Relaxed crystal structures

MgAl2SnAs4 (I-42m), relaxed in r2SCAN+rVV10:
{"group": "I-42m", "cell": {"a": 5.837, "c": 11.677}, "sites": [["Mg", "2a", 0, 0, 0], ["Al", "4d", 0, 0.5, 0.25], ["Sn", "2b", 0, 0, 0.5], ["As", "8i", 0.248, 0.248, 0.1339]]}

MgGa2PbAs4 (I-42m), relaxed in r2SCAN+rVV10:
{"group": "I-42m", "cell": {"a": 5.836, "c": 11.966}, "sites": [["Mg", "2a", 0, 0, 0], ["Ga", "4d", 0, 0.5, 0.25], ["Pb", "2b", 0, 0, 0.5], ["As", "8i", 0.2403, 0.2403, 0.1363]]}

CaGa2SnAs4 (I-42m), relaxed in r2SCAN+rVV10:
{"group": "I-42m", "cell": {"a": 5.973, "c": 12.046}, "sites": [["Ca", "2a", 0, 0, 0], ["Ga", "4d", 0, 0.5, 0.25], ["Sn", "2b", 0, 0, 0.5], ["As", "8i", 0.2624, 0.2624, 0.14]]}

CaAl2SnAs4 (I-42m), relaxed in r2SCAN+rVV10:
{"group": "I-42m", "cell": {"a": 6.004, "c": 11.87}, "sites": [["Ca", "2a", 0, 0, 0], ["Al", "4d", 0, 0.5, 0.25], ["Sn", "2b", 0, 0, 0.5], ["As", "8i", 0.264, 0.264, 0.1412]]}
